Relaxed point defects in Cs3AlTe3 (P21/c)

Each is one defect in a periodic cell, named by the atoms that it adds and removes. Nearby atoms may have rearranged, and its site needn't be the most stable one. Unless it was free, the lattice is the bulk crystal's, which may come from another functional.

Sb in place of one Te atom (Al8Cs24SbTe23, charge +1), relaxed in r2SCAN+rVV10:
56
Lattice="6.9935 0 -9.596 0 14.2817 0 11.0847 0 9.6389" pbc="T T T"
Te 6.903 2.27 -7.733
Al 8.544 0.832 -6.307
Cs 5.547 5.93 -5.921
Cs 9.782 4.472 -5.842
Te 7.647 12.649 -5.814
Cs 4.698 1.645 -4.918
Cs 11.438 12.579 -4.64
Cs 10.316 8.36 -3.816
Cs 5.936 10.046 -3.784
Te 8.506 1.631 -3.734
Al 7.595 13.461 -3.228
Te 12.324 4.778 -2.952
Te 3.498 4.571 -2.918
Te 7.205 6.671 -2.598
Te 5.187 13.383 -2.205
Te 14.218 13.343 -2.15
Te 9.186 11.982 -1.808
Al 4.884 6.223 -1.474
Al 13.91 6.275 -1.522
Cs 2.104 1.07 -1.08
Cs 11.15 1.219 -1.051
Te 12.862 8.681 -1.044
Sb 3.738 8.625 -0.879
Cs 6.253 2.565 -0.843
Cs 15.192 2.623 -0.776
Cs 0.974 5.001 -0.367
Cs 9.979 5.419 -0.146
Cs 16.634 9 0.046
Cs 8.042 9.087 0.209
Cs 2.966 11.798 0.835
Cs 11.912 11.665 0.907
Te 5.366 5.478 1.089
Te 13.99 5.561 1.071
Cs 16.04 13.114 1.189
Cs 7.023 13.198 1.164
Te 1.984 8.08 1.434
Al 4.623 7.927 1.53
Al 12.983 7.967 1.569
Te 8.972 2.355 1.901
Te 12.944 0.908 2.301
Te 3.947 0.969 2.284
Te 10.634 7.972 2.646
Te 14.597 9.449 3.019
Te 5.762 9.528 3.125
Al 10.559 0.858 3.334
Cs 7.746 5.827 3.833
Te 9.603 12.702 3.818
Cs 11.826 4.446 3.978
Cs 6.759 1.762 4.793
Cs 13.389 12.531 4.942
Cs 8.38 9.829 5.793
Cs 12.349 8.321 5.941
Te 10.556 1.593 5.95
Al 9.613 13.428 6.426
Te 9.333 6.274 7.109
Te 11.223 11.92 7.834
